Relaxed structures from a DFT study of the fcc Ir(111) / 4 atomic planes of CsCl-type NiAl(110) / fcc Ir(111) junction

They can include metastable forms and reference structures, such as a clean host or a free molecule. Learned potentials proposed many of the starting structures, and made any amorphous part.

The stack (Al28Ir130Ni28), relaxed in r2SCAN under constraints:
186
Lattice="7.1338 0 0 2.4921 11.5707 0 0 0 42" pbc="T T F"
Ir 3.073 0.594 6.5
Ir 0.521 1.484 6.5
Ir 5.103 2.374 6.5
Ir 2.551 3.265 6.5
Ir 7.133 4.155 6.5
Ir 4.581 5.045 6.5
Ir 2.029 5.935 6.5
Ir 6.61 6.825 6.5
Ir 4.058 7.715 6.5
Ir 8.64 8.605 6.5
Ir 6.088 9.495 6.5
Ir 3.536 10.385 6.5
Ir 8.117 11.275 6.5
Ir 1.542 0.297 8.725
Ir 6.124 1.188 8.725
Ir 3.572 2.078 8.725
Ir 1.02 2.968 8.725
Ir 5.602 3.858 8.725
Ir 3.05 4.748 8.725
Ir 7.631 5.638 8.725
Ir 5.079 6.528 8.725
Ir 2.527 7.418 8.725
Ir 7.109 8.308 8.725
Ir 4.557 9.198 8.725
Ir 9.139 10.088 8.725
Ir 6.586 10.978 8.725
Ir 0.006 0.007 10.941
Ir 4.588 0.892 10.938
Ir 2.041 1.779 10.942
Ir 6.623 2.664 10.935
Ir 4.075 3.552 10.931
Ir 1.522 4.44 10.926
Ir 6.106 5.331 10.919
Ir 3.549 6.225 10.919
Ir 8.13 7.117 10.917
Ir 5.573 8.014 10.924
Ir 3.019 8.905 10.926
Ir 7.6 9.8 10.933
Ir 5.048 10.687 10.933
Ir 4.572 5.033 13.119
Ir 2.031 5.929 13.14
Ir 6.592 6.815 13.106
Ir 4.045 7.717 13.144
Ir 8.612 8.601 13.117
Ir 3.515 10.387 13.144
Ir 3.066 0.592 13.173
Ir 0.515 1.479 13.2
Ir 5.104 2.366 13.181
Ir 2.547 3.253 13.167
Ir 7.139 4.146 13.161
Ir 6.066 9.502 13.166
Ir 8.102 11.278 13.194
Ir 7.652 5.682 15.341
Ir 5.083 6.52 15.323
Ir 2.522 7.44 15.335
Ir 7.082 8.281 15.336
Ir 6.119 1.186 15.421
Ir 1.035 2.983 15.4
Ir 5.617 3.911 15.394
Ir 3.079 4.758 15.364
Ir 4.534 9.194 15.375
Ir 9.114 10.051 15.39
Ir 6.57 10.964 15.406
Ir 1.523 0.286 15.472
Ir 3.567 2.104 15.476
Al 4.955 2.792 17.53
Al 7.29 4.426 17.46
Ni 4.903 5.253 17.546
Al 2.569 6.114 17.458
Ni 7.398 6.987 17.548
Al 5.053 7.825 17.464
Ni 2.722 8.706 17.539
Al 7.451 9.524 17.475
Al 2.647 11.156 17.543
Ni 4.889 0.414 17.639
Al 2.551 1.188 17.597
Ni 7.334 1.971 17.641
Ni 2.549 3.582 17.58
Ni 5.045 10.371 17.578
Ni 3.813 6.97 19.429
Ni 6.123 3.684 19.53
Al 3.742 4.481 19.518
Ni 1.366 5.327 19.455
Al 6.157 6.14 19.465
Al 8.604 7.812 19.476
Ni 6.252 8.618 19.465
Al 3.869 9.464 19.532
Ni 8.618 10.267 19.546
Ni 1.359 0.354 19.608
Al 6.125 1.188 19.61
Ni 3.76 2.021 19.599
Al 1.372 2.838 19.583
Al 6.234 11.107 19.594
Al 7.368 4.5 21.511
Ni 4.976 5.312 21.488
Al 2.603 6.146 21.468
Ni 7.37 6.977 21.466
Al 4.995 7.802 21.471
Ni 2.622 8.64 21.51
Al 7.368 9.445 21.526
Ni 4.912 0.363 21.643
Al 2.576 1.192 21.617
Ni 7.367 2.009 21.634
Al 4.999 2.856 21.572
Ni 2.625 3.655 21.569
Ni 4.982 10.291 21.594
Al 2.624 11.093 21.591
Ni 3.797 6.968 23.412
Ni 1.333 0.337 23.528
Ni 3.843 2.083 23.541
Ni 6.202 3.761 23.522
Ni 1.373 5.4 23.467
Al 6.152 6.167 23.489
Al 8.576 7.773 23.511
Ni 6.193 8.55 23.472
Ni 8.519 10.203 23.519
Al 6.146 1.193 23.61
Al 1.454 2.9 23.614
Al 3.79 4.565 23.567
Al 3.791 9.384 23.596
Al 6.162 11.059 23.623
Ir 5.268 5.187 25.638
Ir 7.306 7.005 25.583
Ir 3.786 0.792 25.748
Ir 5.789 2.546 25.717
Ir 3.229 3.395 25.71
Ir 7.82 4.308 25.683
Ir 2.726 6.096 25.656
Ir 4.772 7.89 25.662
Ir 2.22 8.821 25.654
Ir 6.822 9.677 25.697
Ir 4.266 10.601 25.72
Ir 8.842 11.441 25.74
Ir 1.209 1.63 25.753
Ir 5.304 1.056 27.937
Ir 7.319 2.844 27.919
Ir 4.764 3.729 27.944
Ir 2.218 4.624 27.892
Ir 6.806 5.509 27.914
Ir 4.257 6.397 27.873
Ir 1.713 7.282 27.894
Ir 6.292 8.169 27.893
Ir 3.749 9.059 27.905
Ir 8.318 9.948 27.942
Ir 5.778 10.841 27.931
Ir 0.715 0.157 27.97
Ir 2.733 1.942 27.965
Ir 1.719 3.142 30.146
Ir 6.3 4.031 30.145
Ir 3.75 4.923 30.137
Ir 8.331 5.809 30.139
Ir 5.783 6.696 30.133
Ir 3.232 7.581 30.139
Ir 7.818 8.468 30.139
Ir 5.266 9.354 30.146
Ir 2.251 0.458 30.16
Ir 6.828 1.354 30.155
Ir 4.274 2.245 30.154
Ir 2.717 10.244 30.153
Ir 7.295 11.136 30.156
Ir 3.78 0.761 32.351
Ir 1.227 1.651 32.351
Ir 5.809 2.541 32.351
Ir 3.257 3.431 32.351
Ir 7.839 4.321 32.351
Ir 5.287 5.211 32.351
Ir 2.735 6.101 32.351
Ir 7.316 6.992 32.351
Ir 4.764 7.882 32.351
Ir 2.212 8.772 32.351
Ir 6.794 9.662 32.351
Ir 4.242 10.552 32.351
Ir 8.824 11.442 32.351
Ir 0.729 0.168 34.576
Ir 5.311 1.058 34.576
Ir 2.759 1.948 34.576
Ir 7.34 2.838 34.576
Ir 4.788 3.728 34.576
Ir 2.236 4.618 34.576
Ir 6.818 5.508 34.576
Ir 4.266 6.398 34.576
Ir 1.714 7.288 34.576
Ir 6.295 8.178 34.576
Ir 3.743 9.068 34.576
Ir 8.325 9.959 34.576
Ir 5.773 10.849 34.576

The stack (Al28Ir129Ni28), relaxed in r2SCAN under constraints:
185
Lattice="7.1338 0 0 2.4921 11.5707 0 0 0 42" pbc="T T F"
Ir 3.073 0.594 6.5
Ir 0.521 1.484 6.5
Ir 5.103 2.374 6.5
Ir 2.551 3.265 6.5
Ir 7.133 4.155 6.5
Ir 4.581 5.045 6.5
Ir 2.029 5.935 6.5
Ir 6.61 6.825 6.5
Ir 4.058 7.715 6.5
Ir 8.64 8.605 6.5
Ir 6.088 9.495 6.5
Ir 3.536 10.385 6.5
Ir 8.117 11.275 6.5
Ir 1.542 0.297 8.725
Ir 6.124 1.188 8.725
Ir 3.572 2.078 8.725
Ir 1.02 2.968 8.725
Ir 5.602 3.858 8.725
Ir 3.05 4.748 8.725
Ir 7.631 5.638 8.725
Ir 5.079 6.528 8.725
Ir 2.527 7.418 8.725
Ir 7.109 8.308 8.725
Ir 4.557 9.198 8.725
Ir 9.139 10.088 8.725
Ir 6.586 10.978 8.725
Ir 0.009 0 10.921
Ir 4.588 0.891 10.922
Ir 2.034 1.788 10.929
Ir 6.615 2.677 10.93
Ir 4.064 3.569 10.938
Ir 1.512 4.455 10.936
Ir 6.098 5.343 10.943
Ir 3.546 6.227 10.937
Ir 8.133 7.114 10.937
Ir 5.58 8.001 10.93
Ir 3.032 8.89 10.924
Ir 7.61 9.782 10.92
Ir 5.058 10.675 10.916
Ir 3.047 0.589 13.11
Ir 5.078 2.375 13.13
Ir 8.633 8.593 13.136
Ir 6.092 9.487 13.146
Ir 3.522 10.373 13.107
Ir 8.111 11.273 13.139
Ir 0.5 1.491 13.156
Ir 2.533 3.271 13.183
Ir 7.121 4.156 13.161
Ir 4.572 5.043 13.204
Ir 2.027 5.929 13.183
Ir 6.606 6.814 13.186
Ir 4.063 7.705 13.173
Ir 1.523 0.278 15.321
Ir 9.156 10.087 15.336
Ir 6.592 11.01 15.327
Ir 6.103 1.192 15.358
Ir 3.544 2.042 15.365
Ir 1.001 2.955 15.394
Ir 5.585 3.831 15.435
Ir 3.042 4.741 15.423
Ir 5.085 6.535 15.418
Ir 2.533 7.466 15.427
Ir 7.135 8.322 15.381
Ir 4.58 9.248 15.358
Ir 7.62 5.649 15.497
Ni 4.163 0.737 17.53
Al 1.773 1.555 17.459
Al 4.103 3.223 17.507
Al 4.095 8.039 17.482
Al 6.47 9.709 17.45
Ni 4.141 10.565 17.547
Al 8.953 11.414 17.462
Ni 6.519 2.412 17.552
Ni 1.684 4.055 17.612
Al 6.451 4.819 17.589
Al 1.739 6.427 17.573
Ni 6.493 7.2 17.609
Ni 8.82 8.853 17.555
Ni 4.087 5.628 17.674
Ni 0.552 0.663 19.432
Ni 7.714 10.584 19.425
Al 5.312 1.512 19.499
Ni 2.942 2.323 19.504
Ni 5.289 8.949 19.477
Al 2.935 9.748 19.476
Al 5.388 11.427 19.452
Al 7.675 3.155 19.566
Ni 5.283 3.963 19.598
Al 2.912 4.808 19.628
Ni 7.662 5.622 19.623
Al 5.291 6.453 19.614
Ni 2.919 7.297 19.569
Al 7.662 8.091 19.552
Al 8.933 11.417 21.448
Ni 4.08 0.699 21.478
Al 1.686 1.502 21.481
Ni 6.429 2.325 21.544
Al 4.172 8.123 21.534
Ni 8.914 8.924 21.502
Al 6.539 9.765 21.471
Ni 4.173 10.598 21.45
Al 4.051 3.158 21.581
Ni 1.65 3.986 21.627
Al 6.44 4.793 21.644
Al 1.769 6.473 21.595
Ni 6.525 7.263 21.623
Ni 4.147 5.649 21.699
Ni 0.525 0.627 23.42
Ni 7.724 10.617 23.4
Ni 2.818 2.247 23.49
Ni 7.689 5.678 23.53
Ni 3.037 7.373 23.53
Ni 5.324 9.025 23.471
Al 2.957 9.81 23.486
Al 5.38 11.407 23.475
Al 5.25 1.443 23.555
Al 7.543 3.111 23.617
Ni 5.148 3.939 23.598
Al 2.848 4.797 23.605
Al 7.739 8.185 23.574
Al 5.358 6.413 23.797
Ir 3.793 0.843 25.6
Ir 1.274 1.717 25.645
Ir 2.185 8.77 25.631
Ir 6.781 9.681 25.626
Ir 4.225 10.568 25.566
Ir 8.842 11.519 25.625
Ir 5.834 2.636 25.692
Ir 3.322 3.51 25.687
Ir 7.85 4.404 25.721
Ir 2.752 6.156 25.72
Ir 7.266 6.969 25.707
Ir 4.766 7.908 25.689
Ir 0.732 0.202 27.846
Ir 8.327 9.994 27.836
Ir 5.321 1.091 27.863
Ir 2.768 1.985 27.882
Ir 7.351 2.884 27.864
Ir 4.807 3.786 27.886
Ir 2.27 4.656 27.875
Ir 6.796 5.53 27.913
Ir 4.275 6.418 27.869
Ir 1.699 7.32 27.911
Ir 6.281 8.206 27.856
Ir 3.736 9.107 27.891
Ir 5.779 10.886 27.859
Ir 2.262 0.502 30.093
Ir 6.844 1.388 30.1
Ir 4.299 2.28 30.1
Ir 1.745 3.168 30.106
Ir 6.326 4.058 30.109
Ir 3.773 4.95 30.11
Ir 8.352 5.842 30.111
Ir 5.796 6.735 30.103
Ir 3.244 7.626 30.103
Ir 7.823 8.521 30.095
Ir 5.267 9.407 30.096
Ir 2.718 10.302 30.094
Ir 7.299 11.183 30.095
Ir 3.793 0.8 32.305
Ir 1.241 1.69 32.305
Ir 5.822 2.58 32.305
Ir 3.27 3.471 32.305
Ir 7.852 4.361 32.305
Ir 5.3 5.251 32.305
Ir 2.748 6.141 32.305
Ir 7.33 7.031 32.305
Ir 4.778 7.921 32.305
Ir 2.225 8.811 32.305
Ir 6.807 9.701 32.305
Ir 4.255 10.591 32.305
Ir 8.837 11.481 32.305
Ir 0.742 0.207 34.529
Ir 5.324 1.097 34.529
Ir 2.772 1.987 34.529
Ir 7.353 2.877 34.529
Ir 4.801 3.767 34.529
Ir 2.249 4.657 34.529
Ir 6.831 5.548 34.529
Ir 4.279 6.438 34.529
Ir 1.727 7.328 34.529
Ir 6.309 8.218 34.529
Ir 3.756 9.108 34.529
Ir 8.338 9.998 34.529
Ir 5.786 10.888 34.529

The stack (Al28Ir129Ni28), relaxed in r2SCAN under constraints:
185
Lattice="7.1338 0 0 2.4921 11.5707 0 0 0 42" pbc="T T F"
Ir 3.073 0.594 6.5
Ir 0.521 1.484 6.5
Ir 5.103 2.374 6.5
Ir 2.551 3.265 6.5
Ir 7.133 4.155 6.5
Ir 4.581 5.045 6.5
Ir 2.029 5.935 6.5
Ir 6.61 6.825 6.5
Ir 4.058 7.715 6.5
Ir 8.64 8.605 6.5
Ir 6.088 9.495 6.5
Ir 3.536 10.385 6.5
Ir 8.117 11.275 6.5
Ir 1.542 0.297 8.725
Ir 6.124 1.188 8.725
Ir 3.572 2.078 8.725
Ir 1.02 2.968 8.725
Ir 5.602 3.858 8.725
Ir 3.05 4.748 8.725
Ir 7.631 5.638 8.725
Ir 5.079 6.528 8.725
Ir 2.527 7.418 8.725
Ir 7.109 8.308 8.725
Ir 4.557 9.198 8.725
Ir 9.139 10.088 8.725
Ir 6.586 10.978 8.725
Ir 4.597 0.88 10.925
Ir 2.047 1.772 10.918
Ir 6.623 2.666 10.918
Ir 4.07 3.558 10.917
Ir 1.513 4.455 10.926
Ir 6.093 5.346 10.927
Ir 3.541 6.24 10.934
Ir 8.122 7.127 10.933
Ir 5.573 8.017 10.942
Ir 3.021 8.901 10.938
Ir 7.608 9.788 10.941
Ir 5.056 10.673 10.934
Ir 2.508 11.561 10.93
Ir 0.512 1.473 13.114
Ir 5.104 2.369 13.138
Ir 2.531 3.256 13.106
Ir 7.117 4.158 13.146
Ir 4.552 5.042 13.119
Ir 6.591 6.827 13.148
Ir 3.079 0.585 13.157
Ir 2.007 5.943 13.17
Ir 4.044 7.717 13.198
Ir 8.634 8.602 13.176
Ir 6.082 9.488 13.199
Ir 3.538 10.375 13.181
Ir 8.113 11.264 13.16
Ir 3.591 2.119 15.335
Ir 1.019 2.956 15.318
Ir 5.593 3.877 15.338
Ir 3.021 4.718 15.342
Ir 1.56 0.35 15.385
Ir 6.153 1.195 15.358
Ir 7.609 5.632 15.38
Ir 5.057 6.492 15.4
Ir 2.513 7.405 15.413
Ir 4.553 9.197 15.423
Ir 6.603 10.993 15.396
Ir 7.091 8.302 15.484
Ir 9.134 10.121 15.466
Al 3.267 0.85 17.454
Ni 0.888 1.679 17.541
Al 5.7 2.546 17.458
Ni 3.403 3.42 17.543
Al 1.051 4.256 17.458
Ni 5.848 5.133 17.538
Al 3.435 5.95 17.48
Al 3.424 10.777 17.519
Ni 5.655 0.007 17.573
Ni 8.158 6.795 17.587
Al 5.766 7.573 17.557
Al 8.171 9.178 17.598
Ni 5.81 9.955 17.637
Ni 3.38 8.395 17.659
Ni 4.485 1.752 19.442
Ni 6.943 3.4 19.423
Ni 2.099 0.095 19.518
Al 6.86 0.907 19.506
Al 2.142 2.56 19.453
Al 4.593 4.239 19.474
Ni 2.236 5.039 19.464
Al 6.995 5.897 19.542
Ni 4.605 6.691 19.557
Al 2.222 7.535 19.606
Ni 6.977 8.358 19.622
Al 4.598 9.178 19.627
Ni 2.236 10.022 19.603
Al 6.981 10.834 19.576
Ni 3.339 3.392 21.448
Ni 5.738 0.104 21.548
Al 3.347 0.923 21.494
Ni 0.951 1.728 21.481
Al 5.718 2.58 21.456
Al 0.974 4.231 21.469
Ni 5.739 5.073 21.497
Al 3.344 5.87 21.52
Ni 8.124 6.735 21.617
Al 5.743 7.519 21.594
Al 8.207 9.202 21.639
Ni 5.862 10.008 21.629
Al 3.471 10.838 21.586
Ni 3.357 8.345 21.695
Ni 4.48 1.821 23.449
Ni 6.882 3.425 23.413
Ni 2.212 0.183 23.505
Al 2.117 2.604 23.479
Al 4.537 4.202 23.47
Ni 2.173 4.996 23.458
Ni 4.462 6.629 23.517
Ni 6.972 8.332 23.523
Al 6.914 0.998 23.556
Al 6.91 5.828 23.575
Al 4.656 9.178 23.594
Ni 2.374 10.064 23.604
Al 7.104 10.883 23.602
Al 2.153 7.578 23.817
Ir 1.283 1.561 25.611
Ir 5.865 2.435 25.632
Ir 3.334 3.41 25.557
Ir 7.936 4.283 25.643
Ir 5.391 5.203 25.596
Ir 3.82 0.676 25.656
Ir 2.845 6.068 25.687
Ir 7.44 7.023 25.693
Ir 4.858 7.825 25.718
Ir 6.875 9.588 25.731
Ir 4.259 10.468 25.687
Ir 8.891 11.347 25.707
Ir 7.407 2.775 27.835
Ir 0.777 0.086 27.899
Ir 5.365 0.994 27.866
Ir 2.828 1.879 27.879
Ir 4.859 3.659 27.862
Ir 2.306 4.542 27.865
Ir 6.904 5.433 27.866
Ir 4.334 6.336 27.886
Ir 1.81 7.234 27.877
Ir 6.379 8.11 27.913
Ir 3.794 8.993 27.868
Ir 8.4 9.862 27.884
Ir 5.83 10.782 27.879
Ir 2.321 0.403 30.102
Ir 6.904 1.294 30.092
Ir 4.35 2.186 30.102
Ir 1.801 3.069 30.096
Ir 6.384 3.959 30.1
Ir 3.839 4.848 30.097
Ir 1.288 5.738 30.1
Ir 5.875 6.627 30.106
Ir 3.319 7.517 30.11
Ir 7.905 8.408 30.115
Ir 5.343 9.301 30.11
Ir 2.789 10.188 30.106
Ir 7.37 11.083 30.103
Ir 3.86 0.697 32.306
Ir 1.308 1.587 32.306
Ir 5.889 2.477 32.306
Ir 3.337 3.367 32.306
Ir 7.919 4.257 32.306
Ir 5.367 5.147 32.306
Ir 2.815 6.037 32.306
Ir 7.397 6.928 32.306
Ir 4.845 7.818 32.306
Ir 2.293 8.708 32.306
Ir 6.874 9.598 32.306
Ir 4.322 10.488 32.306
Ir 8.904 11.378 32.306
Ir 0.809 0.104 34.531
Ir 5.391 0.994 34.531
Ir 2.839 1.884 34.531
Ir 7.42 2.774 34.531
Ir 4.868 3.664 34.531
Ir 2.316 4.554 34.531
Ir 6.898 5.444 34.531
Ir 4.346 6.334 34.531
Ir 1.794 7.224 34.531
Ir 6.376 8.114 34.531
Ir 3.824 9.005 34.531
Ir 8.405 9.895 34.531
Ir 5.853 10.785 34.531

One of the parted halves (Al28Ir65Ni28), relaxed in r2SCAN with the first 26 atoms held:
121
Lattice="7.1338 0 0 2.4921 11.5707 0 0 0 42" pbc="T T F"
Ir 3.073 0.594 6.5
Ir 0.521 1.484 6.5
Ir 5.103 2.374 6.5
Ir 2.551 3.265 6.5
Ir 7.133 4.155 6.5
Ir 4.581 5.045 6.5
Ir 2.029 5.935 6.5
Ir 6.61 6.825 6.5
Ir 4.058 7.715 6.5
Ir 8.64 8.605 6.5
Ir 6.088 9.495 6.5
Ir 3.536 10.385 6.5
Ir 8.117 11.275 6.5
Ir 1.542 0.297 8.725
Ir 6.124 1.188 8.725
Ir 3.572 2.078 8.725
Ir 1.02 2.968 8.725
Ir 5.602 3.858 8.725
Ir 3.05 4.748 8.725
Ir 7.631 5.638 8.725
Ir 5.079 6.528 8.725
Ir 2.527 7.418 8.725
Ir 7.109 8.308 8.725
Ir 4.557 9.198 8.725
Ir 9.139 10.088 8.725
Ir 6.586 10.978 8.725
Ir 0.005 0.007 10.941
Ir 4.587 0.892 10.938
Ir 2.04 1.779 10.941
Ir 6.622 2.664 10.936
Ir 4.075 3.551 10.931
Ir 1.521 4.439 10.927
Ir 6.106 5.331 10.919
Ir 3.548 6.224 10.92
Ir 8.13 7.116 10.917
Ir 5.572 8.012 10.924
Ir 3.019 8.904 10.925
Ir 7.599 9.799 10.933
Ir 5.047 10.687 10.933
Ir 4.57 5.033 13.12
Ir 2.029 5.928 13.142
Ir 6.591 6.814 13.107
Ir 4.044 7.714 13.145
Ir 8.611 8.599 13.116
Ir 3.514 10.384 13.141
Ir 3.065 0.591 13.17
Ir 0.515 1.479 13.199
Ir 5.104 2.366 13.18
Ir 2.547 3.254 13.167
Ir 7.138 4.146 13.163
Ir 6.065 9.498 13.166
Ir 8.102 11.276 13.192
Ir 7.651 5.682 15.348
Ir 5.083 6.518 15.329
Ir 2.523 7.439 15.338
Ir 7.083 8.278 15.339
Ir 6.117 1.185 15.415
Ir 1.033 2.982 15.401
Ir 5.614 3.912 15.397
Ir 3.077 4.758 15.368
Ir 4.534 9.193 15.373
Ir 9.112 10.047 15.386
Ir 6.568 10.961 15.4
Ir 1.521 0.282 15.46
Ir 3.565 2.103 15.471
Al 4.941 2.804 17.529
Al 7.282 4.431 17.467
Al 2.556 6.117 17.465
Al 5.036 7.827 17.47
Ni 2.699 8.705 17.549
Al 7.436 9.525 17.475
Al 2.632 11.159 17.531
Ni 4.87 0.426 17.619
Al 2.531 1.195 17.583
Ni 7.318 1.978 17.633
Ni 2.545 3.588 17.589
Ni 4.9 5.26 17.563
Ni 7.379 6.986 17.564
Ni 5.03 10.376 17.572
Ni 6.105 3.687 19.543
Al 3.733 4.492 19.528
Ni 1.358 5.328 19.479
Al 6.147 6.146 19.485
Ni 3.799 6.976 19.453
Al 8.587 7.81 19.489
Ni 6.236 8.625 19.481
Al 3.857 9.462 19.526
Ni 8.613 10.269 19.546
Ni 1.346 0.355 19.598
Al 6.106 1.191 19.576
Ni 3.735 2.028 19.596
Al 1.35 2.845 19.567
Al 6.228 11.109 19.564
Ni 2.57 3.668 21.527
Al 7.331 4.502 21.537
Ni 4.964 5.328 21.495
Al 2.594 6.151 21.503
Ni 7.364 6.976 21.479
Al 4.998 7.803 21.503
Ni 2.628 8.626 21.496
Al 7.39 9.451 21.539
Ni 5.014 10.286 21.527
Ni 4.913 0.368 21.551
Al 2.544 1.191 21.593
Ni 7.309 2.014 21.552
Al 4.942 2.852 21.577
Al 2.64 11.101 21.581
Ni 1.41 5.328 23.415
Ni 3.795 6.978 23.4
Ni 6.177 8.626 23.418
Ni 1.342 0.361 23.48
Ni 3.75 2.021 23.477
Ni 6.153 3.678 23.452
Ni 8.565 10.275 23.457
Al 6.113 1.192 23.647
Al 1.38 2.853 23.637
Al 3.777 4.51 23.614
Al 6.167 6.156 23.595
Al 8.554 7.797 23.595
Al 3.81 9.444 23.617
Al 6.205 11.101 23.638

One of the parted halves (Ir65), relaxed in r2SCAN with the first 26 atoms held:
65
Lattice="7.1338 0 0 2.4921 11.5707 0 0 0 42" pbc="T T F"
Ir 3.78 0.761 32.351
Ir 1.227 1.651 32.351
Ir 5.809 2.541 32.351
Ir 3.257 3.431 32.351
Ir 7.839 4.321 32.351
Ir 5.287 5.211 32.351
Ir 2.735 6.101 32.351
Ir 7.316 6.992 32.351
Ir 4.764 7.882 32.351
Ir 2.212 8.772 32.351
Ir 6.794 9.662 32.351
Ir 4.242 10.552 32.351
Ir 8.824 11.442 32.351
Ir 0.729 0.168 34.576
Ir 5.311 1.058 34.576
Ir 2.759 1.948 34.576
Ir 7.34 2.838 34.576
Ir 4.788 3.728 34.576
Ir 2.236 4.618 34.576
Ir 6.818 5.508 34.576
Ir 4.266 6.398 34.576
Ir 1.714 7.288 34.576
Ir 6.295 8.178 34.576
Ir 3.743 9.068 34.576
Ir 8.325 9.959 34.576
Ir 5.773 10.849 34.576
Ir 3.773 0.761 25.739
Ir 1.222 1.651 25.739
Ir 5.803 2.542 25.739
Ir 3.251 3.431 25.739
Ir 7.833 4.322 25.739
Ir 5.281 5.212 25.739
Ir 2.73 6.101 25.739
Ir 7.311 6.992 25.739
Ir 4.76 7.882 25.739
Ir 2.207 8.772 25.739
Ir 6.789 9.662 25.739
Ir 4.237 10.552 25.739
Ir 8.818 11.442 25.738
Ir 0.721 0.17 27.917
Ir 5.303 1.06 27.917
Ir 2.751 1.95 27.917
Ir 7.333 2.84 27.917
Ir 4.781 3.73 27.918
Ir 2.229 4.62 27.918
Ir 6.811 5.51 27.916
Ir 4.259 6.4 27.917
Ir 1.708 7.291 27.917
Ir 6.289 8.181 27.917
Ir 3.737 9.071 27.917
Ir 8.319 9.961 27.917
Ir 5.766 10.851 27.917
Ir 2.25 0.466 30.138
Ir 6.832 1.355 30.138
Ir 4.279 2.245 30.138
Ir 1.727 3.136 30.138
Ir 6.309 4.026 30.138
Ir 3.757 4.916 30.138
Ir 8.339 5.806 30.138
Ir 5.787 6.696 30.138
Ir 3.235 7.586 30.138
Ir 7.817 8.476 30.138
Ir 5.265 9.366 30.139
Ir 2.713 10.256 30.138
Ir 7.294 11.146 30.138
